Relaxed structures: amorphous SiO2/HfO2 with an oxide layer of 75% Ca and 25% Tm

Each slab has the added oxide between SiO2 below and HfO2 above. Learned potentials melted, quenched and relaxed it. DFT then relaxed only its middle, for up to 12 steps.

A slab (Ca6Hf24O105Si24Tm2), relaxed in r2SCAN:
161
Lattice="10.5 0 0 0 10.5 0 0 0 29" pbc="T T F"
O 7.79 6.24 5.386
O 4.939 6.402 5.437
O 10.41 6.859 5.376
O 6.233 4.165 5.611
O 9.533 4.225 5.716
O 0.733 9.463 5.747
O 2.525 7.428 5.761
O 2.498 0.951 5.926
Si 6.339 5.727 5.941
O 10.414 1.648 6.032
O 7.831 2.153 6.008
Si 9.263 5.832 5.968
Si 0.988 7.881 6.096
O 5.089 1.95 6.17
Si 1.001 0.464 6.374
Si 9.294 2.764 6.441
Si 6.422 2.822 6.478
Si 3.802 6.824 6.553
Si 3.625 1.691 6.837
O 2.949 3.075 7.324
O 6.349 5.993 7.547
O 4.55 7.909 7.518
O 3.467 5.588 7.586
O 9.305 6.053 7.592
O 0.857 7.606 7.698
O 1.061 4.887 7.935
O 0.977 0.293 7.979
O 7.126 8.416 8.022
O 3.947 0.714 8.071
O 9.174 3.035 8.065
O 6.599 3.22 8.065
Si 2.572 4.368 8.198
Si 0.24 6.236 8.328
Si 5.906 7.375 8.253
O 9.079 9.995 8.711
O 6.504 0.295 8.816
Si 7.905 3.385 9.042
Si 7.565 9.588 9.041
Si 0.052 10.391 9.254
Si 4.982 0.634 9.376
O 2.883 4.243 9.75
O 7.774 4.848 9.806
O 5.582 7.125 9.796
O 0.437 6.42 9.95
O 4.383 9.833 10.132
O 10.479 1.168 10.18
O 0.489 9.117 10.207
O 8.174 2.348 10.255
O 5.204 1.866 10.465
O 10.313 3.878 10.569
O 7.357 8.931 10.556
Si 9.701 2.38 10.916
Si 1.04 7.797 10.947
Si 6.302 7.787 11.069
O 2.621 8.067 11.164
O 2.022 2.266 11.332
Si 2.631 3.696 11.284
Si 7.584 5.053 11.412
Si 0.147 5.3 11.458
Si 3.793 9.202 11.506
O 6.99 6.528 11.836
Si 5.389 2.743 11.873
O 4.126 3.753 11.978
O 6.663 3.838 11.964
O 1.63 4.841 11.992
O 0.333 6.973 12.138
O 5.138 8.354 12.065
O 9.073 5.177 12.155
O 9.543 1.95 12.452
O 3.29 10.32 12.501
Ca 1.253 1.285 13.052
O 5.66 1.764 13.183
Tm 8.08 0.989 13.882
O 7.84 9.399 14.043
O 2.859 2.343 14.342
Hf 3.999 0.691 14.356
Ca 6.118 7.933 14.403
Ca 8.916 4.986 14.489
O 10.029 0.768 14.901
O 8.213 2.924 14.911
O 4.422 9.251 14.876
O 2.063 10.487 14.89
O 6.84 5.436 15.252
Ca 6.02 3.346 15.451
O 9.769 6.68 15.755
Ca 2.639 8.492 15.844
Tm 8.874 8.732 15.802
Si 0.773 0.197 15.853
O 0.114 3.986 16.016
O 4.664 1.396 16.141
O 7.739 0.863 16.271
O 0.467 9.176 16.263
Ca 2.292 3.198 16.387
O 7.095 7.777 16.375
Hf 9.384 2.377 16.465
O 0.772 1.459 16.885
Hf 7.058 6.007 17.248
Hf 10.343 5.671 17.285
O 1.911 5.426 17.446
O 5.698 4.348 17.463
O 8.675 4.321 17.475
O 2.647 9.923 17.618
O 8.85 9.484 17.862
O 5.622 9.746 17.884
Hf 4.183 0.757 17.971
Hf 7.37 0.356 18.148
O 3.536 2.583 18.388
O 8.784 6.651 18.39
O 8.827 1.923 18.506
O 5.953 6.824 18.711
O 5.939 1.669 18.876
O 0.691 7.408 18.929
Hf 5.188 3.554 19.169
O 3.328 7.51 19.229
Hf 2.144 5.857 19.337
Hf 1.977 9.08 19.294
Hf 8.905 3.672 19.429
Hf 9.21 8.365 19.394
Hf 5.332 8.462 19.41
O 0.18 4.718 19.668
O 7.141 4.362 19.875
O 3.719 4.801 19.914
O 7.27 9.451 19.874
O 0.176 9.76 19.912
O 3.766 10.005 19.894
O 1.952 3.304 21.523
O 5.449 3.303 21.523
O 8.95 3.304 21.524
O 1.948 8.554 21.524
O 5.451 8.554 21.526
O 8.95 8.554 21.526
O 1.952 0.579 21.719
O 5.453 0.578 21.719
O 8.95 0.578 21.724
O 1.954 5.829 21.716
O 5.45 5.829 21.72
O 8.951 5.827 21.723
Hf 0.202 4.715 22.007
Hf 3.701 4.715 22.008
Hf 7.2 4.715 22.008
Hf 0.201 9.964 22.011
Hf 3.701 9.966 22.008
Hf 7.201 9.965 22.013
Hf 5.452 2.05 23.107
Hf 8.951 2.05 23.108
Hf 1.952 2.051 23.106
Hf 1.953 7.299 23.106
Hf 5.45 7.299 23.109
Hf 8.952 7.299 23.109
O 0.202 0.902 23.533
O 3.702 0.903 23.533
O 7.2 0.902 23.538
O 0.202 3.341 23.477
O 3.701 3.343 23.479
O 7.197 3.342 23.479
O 0.204 6.15 23.532
O 3.702 6.152 23.535
O 7.199 6.153 23.533
O 0.201 8.589 23.481
O 3.697 8.593 23.478
O 7.2 8.592 23.484

A slab (Ca6Hf24O105Si24Tm2), relaxed in r2SCAN:
161
Lattice="10.5 0 0 0 10.5 0 0 0 29" pbc="T T F"
O 8.519 3.264 5.439
O 7.074 5.351 5.368
O 4.987 6.878 5.527
O 9.658 9.838 5.559
O 0.181 1.954 5.707
O 0.359 4.674 5.719
O 10.15 7.222 5.73
O 5.812 2.971 5.806
O 3.707 4.437 5.842
O 2.232 6.563 5.797
O 7.643 7.976 5.808
Si 7.146 3.866 6.036
Si 6.57 6.749 6.018
Si 9.993 3.36 6.13
Si 3.713 6.039 6.19
Si 9.18 8.419 6.235
Si 0.732 6.16 6.299
Si 0.029 0.477 6.359
O 3.584 1.677 6.451
Si 4.358 3.107 6.54
O 1.559 10.446 6.567
Si 2.772 0.63 7.409
O 6.54 6.491 7.606
O 9.819 3.483 7.741
O 7.267 3.893 7.661
O 9.779 0.637 7.803
O 3.912 6.239 7.794
O 0.684 6.24 7.929
O 9.44 8.628 7.854
O 3.672 9.899 8.011
O 4.418 3.445 8.11
O 2.139 1.494 8.637
Si 8.556 4.02 8.616
Si 5.299 6.483 8.618
O 8.817 5.601 8.939
Si 9.726 9.904 8.879
O 5.222 7.989 9.207
Si 10.44 5.861 9.346
Si 4.571 9.467 9.349
Si 4.346 3.969 9.645
O 5.394 5.315 9.708
O 0.636 10.02 9.689
O 8.103 3.098 9.841
O 8.438 9.895 9.806
O 5.843 10.452 9.758
Si 1.246 1.026 9.973
O 0.262 4.473 10.048
O 2.939 4.341 10.192
O 10.332 1.816 10.431
O 0.101 7.064 10.442
O 3.608 9.385 10.656
Si 7.176 10.295 10.701
O 5.195 3.08 10.751
Si 8.922 2.324 11.008
Ca 7.051 4.774 11.157
O 2.128 1.334 11.261
O 7.807 1.15 11.457
Tm 1.501 3.822 11.654
O 2.284 7.423 11.864
O 6.939 9.239 11.879
Si 0.686 7.042 11.995
Si 3.533 8.41 11.963
O 4.924 7.587 12.141
O 7.482 6.592 12.214
O 8.889 3.322 12.254
Si 4.964 3.018 12.405
O 0.595 5.536 12.617
Si 6.506 7.809 12.558
O 3.446 3.375 12.797
O 5.138 1.5 12.987
O 6.191 3.87 13.026
O 10.381 7.983 13.01
Tm 2.943 1.277 13.235
O 3.306 9.4 13.28
Ca 7.412 2.124 13.623
O 1.03 2.596 13.572
Ca 9.042 5.376 13.642
O 6.539 8.035 14.152
Ca 10.146 9.093 14.798
Si 0.137 2.463 14.893
O 9.162 3.151 14.987
O 0.075 0.835 15.198
O 3.203 6.971 15.295
Hf 3.364 9.028 15.271
O 3.028 0.673 15.351
O 8.05 5.88 15.727
Hf 6.882 7.399 15.957
O 1.535 9.203 16.086
O 8.423 8.791 16.241
O 5.109 8.926 16.244
O 0.972 2.957 16.259
O 5.34 5.936 16.641
Hf 1.551 0.631 16.683
Si 3.768 6.377 16.657
Ca 8.678 4.123 17.093
O 3.02 5.154 17.55
O 10.168 0.164 17.846
O 10.448 5.525 17.802
O 3.583 7.552 17.799
Ca 5.111 3.934 17.878
O 3.328 10.322 17.949
O 6.634 0.014 18.053
Hf 1.218 4.009 18.075
O 6.777 7.865 18.1
Hf 8.451 9.512 18.063
O 7.08 2.918 18.244
Hf 4.99 9.132 18.285
O 1.896 2.027 18.425
O 10.079 3.082 18.857
O 4.702 2.372 19.321
O 9.1 8.13 19.277
Hf 6.558 1.469 19.443
Hf 10.343 1.256 19.522
Hf 10.259 6.588 19.513
Hf 3.253 1.014 19.554
Hf 3.116 6.585 19.558
O 1.483 7.592 19.642
Hf 6.577 6.574 19.66
O 5.096 5.245 19.839
O 8.475 0.429 19.905
O 1.621 5 19.938
O 4.892 7.796 19.895
O 8.363 5.549 19.967
O 5.002 10.443 20.034
O 1.449 0.167 20.133
O 3.228 1.233 21.671
O 6.733 1.23 21.671
O 10.23 1.233 21.674
O 3.227 6.484 21.673
O 6.732 6.481 21.668
O 10.233 6.481 21.668
O 3.231 3.955 21.868
O 6.731 3.953 21.861
O 10.232 3.953 21.87
O 3.23 9.206 21.87
O 6.732 9.202 21.864
O 10.23 9.204 21.865
Hf 1.481 5.07 22.156
Hf 4.981 5.069 22.152
Hf 8.481 5.068 22.151
Hf 1.479 10.32 22.157
Hf 4.981 10.318 22.153
Hf 8.481 10.32 22.155
Hf 3.231 2.482 23.257
Hf 6.731 2.482 23.254
Hf 10.23 2.482 23.26
Hf 3.229 7.732 23.258
Hf 6.731 7.731 23.254
Hf 10.23 7.731 23.254
O 1.48 1.187 23.631
O 4.98 1.186 23.626
O 8.481 1.187 23.63
O 1.478 6.437 23.631
O 4.982 6.435 23.627
O 8.482 6.437 23.624
O 1.481 3.63 23.684
O 4.982 3.628 23.679
O 8.477 3.63 23.681
O 1.478 8.88 23.682
O 4.981 8.877 23.68
O 8.479 8.879 23.681

A slab (Ca6Hf24O105Si24Tm2), relaxed in r2SCAN:
161
Lattice="10.5 0 0 0 10.5 0 0 0 29" pbc="T T F"
O 1.726 0.815 5.447
O 8.563 4.352 5.501
O 4.494 1.259 5.646
O 8.873 7.211 5.581
O 9.904 9.843 5.569
O 7.326 1.817 5.771
O 9.898 2.016 5.806
O 2.766 3.223 5.829
Si 0.227 0.651 6.11
Si 2.967 1.622 6.14
O 5.592 3.574 6.053
O 6.58 5.995 6.11
Si 8.563 2.838 6.187
Si 8.208 5.837 6.157
Si 5.797 2.002 6.314
O 1.761 5.754 6.333
Si 9.53 8.482 6.396
Si 2.728 4.519 6.782
Si 5.654 4.928 6.918
O 4.114 5.325 7.044
O 0.451 7.987 6.95
Si 1.43 6.865 7.484
O 8.553 8.902 7.609
O 0.432 0.506 7.725
O 2.876 1.287 7.734
O 8.64 5.703 7.728
O 8.455 3.114 7.8
O 5.712 1.647 7.885
O 2.737 7.598 8.115
O 2.188 3.916 8.197
O 6.353 4.644 8.364
Si 7.969 4.474 8.575
Si 1.719 0.686 8.709
O 0.811 6.047 8.736
O 6.681 10.021 9.027
Si 8.082 9.222 9.107
Si 6.178 1.052 9.319
O 1.827 9.705 9.305
Si 1.427 4.665 9.374
Si 2.58 8.322 9.554
O 0.184 3.689 9.726
O 9.299 9.954 9.911
O 1.795 1.615 9.992
O 4.073 8.702 10
O 8.312 4.702 10.114
O 4.814 0.83 10.168
O 7.498 8.066 10.241
O 7.176 1.916 10.303
O 2.275 5.093 10.697
Si 9.69 4.26 10.841
O 1.784 7.609 10.782
Si 4.447 9.972 10.931
Si 1.928 1.119 11.522
O 10.445 5.52 11.529
Si 9.65 10.137 11.502
Si 1.467 6.209 11.623
Si 6.606 7.991 11.652
O 5.605 9.313 11.818
O 3.114 10.423 11.806
O 0.567 0.326 11.857
Si 7.824 2.047 11.853
O 9.162 3.115 11.858
O 5.822 6.558 11.926
O 8.49 0.582 12.136
O 9.832 8.712 12.216
O 2.174 2.386 12.377
O 6.953 2.65 13.024
O 7.473 8.217 12.987
O 1.887 6.576 13.115
Si 5.277 6.042 13.447
Ca 2.793 8.683 13.391
Si 9.004 8.032 13.467
Ca 8.302 4.655 13.647
O 9.382 6.504 13.637
O 4.101 4.857 13.74
O 4.491 7.36 14.014
Tm 2.622 3.158 14.199
O 6.446 5.413 14.34
O 9.403 8.733 14.856
Ca 5.817 3.142 15.039
O 3.991 1.996 15.132
Tm 3.025 6.252 15.148
O 1.086 1.966 15.243
O 1.482 4.736 15.454
Ca 10.384 0.024 15.62
Ca 10.351 6.69 15.631
O 2.182 8.209 15.586
O 9.007 4.765 15.84
O 8.946 1.755 15.956
Hf 10.381 3.294 16.132
Ca 2.828 1.623 17.057
O 3.754 6.539 17.318
O 6.68 3.206 17.427
O 3.961 3.606 17.45
O 1.489 10.137 17.508
O 6.654 6.795 17.635
O 9.13 6.894 17.57
O 9.252 10.091 17.567
O 1.233 3.341 17.688
O 1.261 6.634 17.665
Hf 2.453 8.339 17.658
O 6.71 10.251 17.662
Hf 8.056 1.441 17.781
Hf 8.002 5.058 17.836
O 9.16 3.279 17.862
Hf 2.645 4.941 18.101
Hf 7.957 8.528 18.08
O 4.203 8.703 18.675
O 4.261 1.382 18.817
Hf 5.303 3.246 18.987
Hf 5.259 6.763 19.038
Hf 10.449 6.768 19.239
Hf 0.183 10.264 19.152
Hf 5.401 10.355 19.197
O 9.376 1.372 19.33
Hf 0.046 3.138 19.322
O 9.327 5.097 19.387
O 6.631 4.968 19.471
O 4.109 5.082 19.479
O 1.446 8.453 19.549
O 9.36 8.521 19.53
O 6.685 1.568 19.602
O 6.616 8.462 19.649
O 1.342 1.485 19.673
O 1.365 4.97 19.7
O 0.249 3.248 21.294
O 5.499 3.248 21.3
O 0.247 6.75 21.296
O 5.497 6.751 21.301
O 0.247 10.248 21.295
O 5.496 10.249 21.301
O 2.778 3.249 21.494
O 8.027 3.25 21.498
O 2.776 6.749 21.494
O 8.024 6.752 21.498
O 2.775 10.249 21.495
O 8.024 10.25 21.498
Hf 1.664 1.5 21.778
Hf 6.913 1.5 21.786
Hf 1.665 4.997 21.779
Hf 6.915 5 21.784
Hf 1.663 8.499 21.779
Hf 6.911 8.501 21.788
Hf 4.25 3.248 22.884
Hf 9.502 3.249 22.882
Hf 4.248 6.748 22.885
Hf 9.501 6.75 22.882
Hf 4.247 10.249 22.885
Hf 9.5 10.249 22.882
O 0.295 1.5 23.25
O 0.296 4.997 23.25
O 3.103 1.5 23.308
O 5.544 1.499 23.258
O 8.355 1.5 23.311
O 3.104 4.999 23.309
O 5.545 4.998 23.255
O 8.356 5.002 23.31
O 0.295 8.5 23.253
O 3.102 8.499 23.307
O 5.543 8.499 23.26
O 8.355 8.501 23.311

A slab (Ca6Hf24O105Si24Tm2), relaxed in r2SCAN:
161
Lattice="10.5 0 0 0 10.5 0 0 0 29" pbc="T T F"
O 9.453 1.031 5.483
O 2.692 1.472 5.496
O 0.976 9.902 5.475
O 3.265 4.152 5.718
O 4.354 6.725 5.741
O 9.105 8.671 5.682
O 3.424 9.337 5.668
O 8.498 3.562 5.865
Si 9.963 10.041 5.995
O 0.69 3.065 6.113
Si 2.359 10.477 6.09
Si 2.338 2.895 6.246
O 5.934 4.643 6.153
O 8.193 6.123 6.209
Si 9.647 2.476 6.278
Si 4.397 5.188 6.356
Si 4.208 8.184 6.488
Si 7.524 4.675 6.593
Si 8.807 7.499 6.815
O 5.645 8.907 6.767
O 9.979 10.101 7.617
O 2.252 0.192 7.722
O 10.143 7.243 7.678
O 9.347 2.107 7.841
O 2.799 2.696 7.802
O 3.351 7.867 7.841
O 3.961 5.355 7.924
O 7.769 8.031 7.922
O 7.481 0.161 7.969
Si 6.704 9.219 7.952
O 7.533 4.379 8.18
Si 9.003 0.622 8.398
Si 2.952 1.328 8.667
Si 3.072 6.487 8.677
O 1.5 6.109 8.81
O 4.458 0.77 8.931
Si 10.441 6.269 9.007
O 10.248 4.63 9.205
O 6.006 9.179 9.418
O 4.98 3.787 9.489
Si 6.592 4.23 9.581
O 9.058 0.479 9.989
O 0.396 2.283 10.117
Si 5.014 10.28 10.103
O 2.866 1.847 10.203
O 3.548 6.901 10.205
O 6.842 5.652 10.311
O 9.918 7.03 10.283
Si 3.694 3.286 10.433
Si 0.68 3.875 10.371
O 2.365 4.216 10.385
O 7.086 3.047 10.628
Ca 8.681 8.736 10.659
O 3.857 9.48 10.921
Si 10.228 1.126 11.044
O 0.691 10.308 11.122
O 5.831 0.694 11.157
Si 3.36 7.98 11.42
Si 6.092 2.228 11.698
O 4.547 2.873 11.776
O 0.182 4.294 11.801
Si 7.016 6.229 11.855
O 7.058 7.862 11.9
O 1.794 8.125 11.887
O 9.588 1.506 12.406
Ca 0.141 6.368 12.478
Si 0.848 9.391 12.488
O 8.376 5.833 12.614
O 5.74 5.603 12.66
O 9.902 8.642 12.749
Ca 8.724 3.512 12.771
O 4.142 7.59 12.753
O 6.734 2.236 13.116
Ca 3.516 0.953 13.202
O 1.575 10.224 13.627
Si 4.852 6.478 13.733
Tm 7.981 8.174 13.917
O 2.568 2.64 14.292
O 0.615 5.42 14.525
O 3.751 5.56 14.46
O 5.899 7.215 14.75
O 4.679 10.395 14.706
O 8.503 3.589 14.978
O 8.456 10.032 14.962
Hf 2.237 4.342 15.096
Ca 7.337 1.66 15.2
O 8.516 6.816 15.35
Ca 1.17 1.066 15.541
Hf 9.44 5.092 15.719
O 0.618 3.251 16.029
Si 9.016 9.899 16.473
Hf 4.486 10.236 16.576
O 0.086 9.478 16.672
Tm 6.63 6.956 16.799
O 5.969 1.106 16.944
O 3.008 1.097 16.974
O 8.776 0.89 17.17
O 2.748 4.505 17.21
O 8.053 8.749 17.165
O 7.866 5.236 17.37
O 10.458 5.362 17.512
O 5.403 8.606 17.473
O 2.799 8.803 17.452
Hf 0.916 3.644 17.916
O 0.766 1.61 18.3
Hf 0.958 8.715 18.463
O 4.807 6.345 18.566
Hf 2.826 1.344 18.92
Hf 6.042 1.452 18.859
O 4.602 2.902 18.901
Hf 3.774 4.718 18.948
Hf 8.985 5.429 18.947
O 9.951 7.359 18.918
Hf 3.98 8.244 18.943
O 4.5 0.047 19.015
Hf 9.325 1.475 19.077
Hf 8.375 8.644 19.148
O 9.812 3.518 19.165
O 9.942 9.969 19.24
O 7.439 2.764 19.424
O 2.252 7.089 19.421
O 2.202 3.367 19.544
O 7.468 6.845 19.509
O 7.37 10.435 19.54
O 2.037 10.091 19.579
O 3.434 1.518 21.161
O 8.685 1.517 21.163
O 3.434 5.012 21.159
O 8.683 5.014 21.164
O 3.432 8.517 21.156
O 8.681 8.515 21.162
O 0.906 1.52 21.357
O 6.156 1.513 21.351
O 0.904 5.016 21.355
O 6.155 5.01 21.356
O 0.904 8.517 21.357
O 6.154 8.511 21.353
Hf 2.023 3.268 21.645
Hf 7.273 3.262 21.644
Hf 2.018 6.766 21.64
Hf 7.269 6.761 21.644
Hf 2.02 10.268 21.643
Hf 7.271 10.263 21.643
Hf 4.688 1.511 22.744
Hf 9.937 1.517 22.748
Hf 4.685 5.009 22.745
Hf 9.936 5.014 22.748
Hf 4.683 8.511 22.742
Hf 9.933 8.515 22.747
O 3.393 3.266 23.12
O 8.642 3.265 23.12
O 3.388 6.767 23.112
O 8.638 6.768 23.119
O 3.39 10.263 23.116
O 8.639 10.265 23.119
O 0.585 3.268 23.174
O 5.835 3.258 23.169
O 0.581 6.764 23.169
O 5.83 6.76 23.168
O 0.581 10.267 23.168
O 5.832 10.262 23.166

A slab (Ca6Hf24O105Si24Tm2), relaxed in r2SCAN:
161
Lattice="10.5 0 0 0 10.5 0 0 0 29" pbc="T T F"
O 9.097 1.572 5.306
O 8.231 4.339 5.394
O 7.171 6.848 5.396
O 8.261 9.441 5.451
O 0.413 10.182 5.695
Si 9.341 0.075 5.957
O 3.192 10.084 6.047
Si 8.939 3.014 6.098
O 5.529 4.785 6.066
Si 7.1 5.345 6.076
Si 7.196 8.347 6.083
O 5.653 8.899 6.101
O 5.599 0.946 6.28
O 2.897 3.779 6.519
O 10.487 3.394 6.608
Si 4.717 10.113 6.667
Si 1.708 10.411 6.678
O 1.726 1.472 7.117
O 7.702 2.66 7.121
Si 4.393 4.19 7.125
Si 1.526 3.075 7.183
Si 6.295 1.896 7.418
O 9.164 0.213 7.574
O 7.541 5.536 7.636
O 7.702 8.119 7.613
O 5.116 2.912 7.82
O 1.435 9.415 7.935
O 4.487 10.1 8.276
O 4.138 5.215 8.357
O 6.744 0.899 8.61
Si 7.386 6.855 8.579
O 1.603 3.578 8.716
O 3.189 7.87 8.735
Si 8.28 0.438 8.895
O 5.848 6.997 9.078
Si 4.559 8.642 9.088
Si 1.748 8.614 9.287
O 0.311 7.989 9.628
O 8.463 9.51 9.714
Si 4.77 5.696 9.756
O 8.45 6.883 9.753
O 9 1.498 9.903
Si 2.035 3.45 10.245
Si 9.287 8.215 10.311
O 5.937 4.839 10.383
O 4.958 8.963 10.578
O 2.346 9.295 10.639
O 1.735 1.919 10.676
O 3.629 3.6 10.692
O 3.65 6.349 10.73
O 1.451 4.763 11.017
O 7.378 2.891 11.266
Si 8.786 2.102 11.434
Si 3.718 9.373 11.6
O 3.811 0.496 11.798
Si 6.633 4.214 11.773
Si 2.363 5.936 11.784
O 9.886 3.151 11.944
O 9.365 8.072 11.872
Si 2.386 1.239 12.017
Si 3.859 3.699 12.348
O 1.346 6.954 12.373
O 8.629 0.868 12.519
O 7.37 5.396 12.491
O 5.396 3.601 12.679
Ca 9.502 5.843 12.681
O 1.263 0.562 12.879
O 2.857 2.56 12.931
O 3.287 5.121 12.88
O 3.825 8.632 12.955
Ca 0.395 8.943 13.344
Tm 0.568 2.664 13.743
Ca 5.053 6.892 13.929
Si 8.578 0.619 14.165
Ca 5.133 0.141 14.495
O 8.819 9.572 14.61
O 7.203 1.165 14.779
O 9.87 1.378 14.818
O 9.893 4.265 14.759
O 6.112 8.64 14.866
O 8.547 6.502 15.02
O 7.287 4.116 15.312
O 3.49 6.984 15.256
O 1.609 2.966 15.527
Si 8.617 4.954 15.541
O 0.818 8.612 15.497
O 4.994 2.206 15.697
O 3.343 10.418 15.763
Hf 7.671 8.133 15.868
Hf 2.7 8.523 15.987
Hf 6.785 2.473 16.392
Ca 10.143 10.308 16.643
Tm 3.171 1.908 16.692
Hf 0.061 3.113 16.801
O 8.766 1.907 17.148
O 9.138 4.845 17.103
O 6.707 7.316 17.424
O 1.066 1.456 17.478
O 8.709 8.818 17.521
O 1.06 4.482 17.836
Ca 0.337 6.742 17.818
O 2.27 7.897 17.79
O 6.432 0.996 17.91
O 6.769 4.02 17.997
O 3.828 3.538 18.355
O 3.403 0.887 18.633
Hf 7.625 7.933 19.044
O 9.964 0.234 19.062
Hf 8.312 1.202 19.143
Hf 8.358 4.747 19.148
O 9.128 6.591 19.188
Hf 5.193 0.488 19.397
Hf 1.445 0.792 19.366
Hf 5.357 4.327 19.36
Hf 2.31 4.481 19.372
O 4.626 9.077 19.367
O 9.12 2.978 19.509
O 3.983 5.872 19.477
Hf 3.151 7.797 19.55
O 7.049 9.835 19.847
O 6.732 5.901 19.881
O 1.482 6.247 19.907
O 6.119 2.48 20.017
O 1.521 2.697 19.987
O 1.739 9.424 19.973
O 2.803 0.852 21.558
O 8.055 0.86 21.565
O 8.055 4.35 21.565
O 2.805 4.356 21.56
O 2.805 7.854 21.564
O 8.054 7.854 21.564
O 0.276 0.854 21.754
O 5.527 0.855 21.754
O 0.278 4.355 21.756
O 5.527 4.353 21.758
O 0.276 7.855 21.758
O 5.528 7.853 21.759
Hf 1.392 2.605 22.04
Hf 1.393 6.105 22.046
Hf 6.642 6.103 22.048
Hf 1.392 9.604 22.044
Hf 6.642 9.606 22.046
Hf 6.645 2.604 22.05
Hf 4.056 0.853 23.144
Hf 9.308 0.854 23.149
Hf 4.055 4.352 23.146
Hf 9.308 4.353 23.149
Hf 4.056 7.853 23.148
Hf 9.307 7.854 23.148
O 2.761 2.605 23.514
O 8.012 2.607 23.528
O 2.761 6.104 23.521
O 8.012 6.105 23.521
O 2.762 9.608 23.519
O 8.012 9.608 23.519
O 5.203 2.602 23.573
O 10.456 2.603 23.569
O 5.203 6.102 23.572
O 10.454 6.104 23.572
O 5.202 9.603 23.57
O 10.454 9.604 23.572

A slab (Ca6Hf24O105Si24Tm2), relaxed in r2SCAN:
161
Lattice="10.5 0 0 0 10.5 0 0 0 29" pbc="T T F"
O 8.393 4.509 5.245
O 8.244 7.063 5.235
O 7.973 9.884 5.32
O 0.347 5.81 5.457
O 7.394 2.097 5.588
O 5.726 4.216 5.72
O 3.001 4.612 5.749
Si 9.213 5.822 5.772
O 9.852 1.128 5.924
Si 7.237 3.66 6.024
Si 8.248 0.815 6.096
Si 8.273 8.459 6.077
O 0.649 3.451 6.167
Si 1.443 4.853 6.26
O 4.195 2.248 6.357
Si 4.308 3.884 6.444
O 9.821 8.393 6.513
Si 0.405 1.994 6.804
O 1.873 1.411 7.054
O 1.326 9.439 7.323
Si 3.43 1.327 7.444
O 9.158 5.789 7.399
O 7.431 8.527 7.492
O 3.8 10.243 7.549
O 7.784 0.582 7.65
O 7.485 3.846 7.637
O 1.698 5.361 7.79
Si 0.031 8.687 7.916
O 4.382 4.26 8.048
O 3.086 7.684 8.111
O 10.147 2.132 8.199
Si 2.68 9.255 8.171
Si 8.338 4.94 8.495
Si 7.905 9.722 8.531
Si 1.965 6.646 8.73
O 0.535 7.417 8.787
O 3.798 1.893 8.916
O 9.495 9.501 8.86
Si 4.193 3.377 9.422
O 7.683 6.024 9.477
O 9.014 3.959 9.617
Si 9.756 2.474 9.72
O 2.41 9.76 9.716
O 6.98 9.671 9.805
O 5.509 7.061 10.05
O 2.321 6.387 10.264
O 5.417 2.969 10.428
O 8.802 1.491 10.546
O 3.171 4.053 10.453
Si 6.014 8.54 10.495
O 0.554 2.807 10.613
Si 6.829 6.37 10.81
O 4.784 9.456 10.76
Si 3.317 10.049 11.032
O 3.571 1.111 11.357
Si 2.661 5.28 11.402
O 7.204 7.893 11.481
Ca 7.538 3.128 11.585
Si 4.914 1.961 11.721
O 6.75 5.24 11.895
O 6.271 1.154 11.975
O 1.263 4.807 12.14
Ca 7.98 10.423 12.128
Si 0.622 3.295 12.16
O 2.836 9.133 12.283
O 3.541 5.807 12.618
O 9.613 3.506 12.84
O 1.429 2.253 13.012
O 4.781 2.913 13.019
O 5.239 8.056 13.589
Si 3.882 9.044 13.557
O 4.587 10.446 13.724
Ca 5.398 5.15 13.779
O 7.75 2.179 13.998
Si 8.942 3.205 14.357
O 7.416 9.74 14.385
Ca 2.176 6.16 14.502
Tm 5.587 1.632 14.585
Si 6.293 8.634 14.75
O 2.909 8.533 14.77
O 8.382 4.645 14.897
Tm 1.684 2.078 15.041
O 6.979 7.243 15.323
O 9.997 2.569 15.408
O 2.341 4.072 15.541
O 0.926 10.483 15.468
O 5.386 3.494 15.636
O 0.103 6.553 15.617
O 3.537 1.159 15.719
O 4.369 6.093 15.748
Ca 9.186 0.056 15.988
Hf 8.627 6.226 16.041
O 5.347 9.048 16.068
Hf 2.621 9.948 16.186
Hf 3.974 4.282 16.651
Hf 5.513 7.002 17.21
O 9.473 8.366 17.159
O 7.046 0.939 17.379
O 1.443 1.765 17.407
Ca 0.292 3.667 17.395
O 7.11 5.828 17.594
Hf 0.584 7.048 17.575
O 1.977 8.551 17.631
O 9.51 5.471 17.696
O 1.793 5.461 17.806
O 7.039 8.527 18.008
Hf 5.706 10.023 17.967
O 3.697 0.136 18.216
O 4.437 5.67 18.292
O 8.903 3.056 18.54
O 3.657 3.327 18.49
O 4.617 8.27 18.55
Hf 2.478 1.756 18.955
Hf 8.062 4.757 19.112
Hf 8.764 8.63 19.056
Hf 7.623 1.645 19.176
O 9.079 0.135 19.349
Hf 2.832 5.071 19.441
O 10.265 7.176 19.419
Hf 2.962 8.962 19.394
O 6.554 3.467 19.462
O 1.581 0.018 19.718
O 6.136 0.066 19.832
O 1.444 3.403 19.79
O 2.357 7.16 20.019
O 7.547 7.772 20.556
O 9.245 4.75 20.881
O 9.853 8.882 20.941
O 4.191 5.246 21.091
Hf 0.116 0.276 21.166
O 6.822 1.864 21.2
O 9.529 1.968 21.229
O 6.72 5.311 21.21
O 4.259 8.716 21.215
O 4.209 1.866 21.251
O 1.437 5.338 21.434
Hf 0.768 7.335 21.417
Hf 5.699 3.592 21.587
Hf 5.805 7.126 21.617
Hf 0.367 3.537 21.694
O 1.509 1.68 21.759
Hf 5.606 0.305 21.93
O 1.531 9.283 21.964
Hf 8.38 8.547 22.288
O 6.404 9.074 22.419
Hf 8.291 5.239 22.612
O 9.684 6.972 22.625
Hf 2.985 5.341 22.736
O 9.119 10.447 22.727
Hf 8.159 1.926 22.765
Hf 3.084 2.062 22.898
Hf 3.225 8.688 22.874
O 4.332 3.662 23.127
O 7.053 3.678 23.095
O 7.254 6.913 23.114
O 4.41 6.954 23.136
O 9.528 3.595 23.247
O 1.956 7.097 23.178
O 3.786 0.143 23.322
O 1.854 3.671 23.299
O 6.543 0.983 23.505
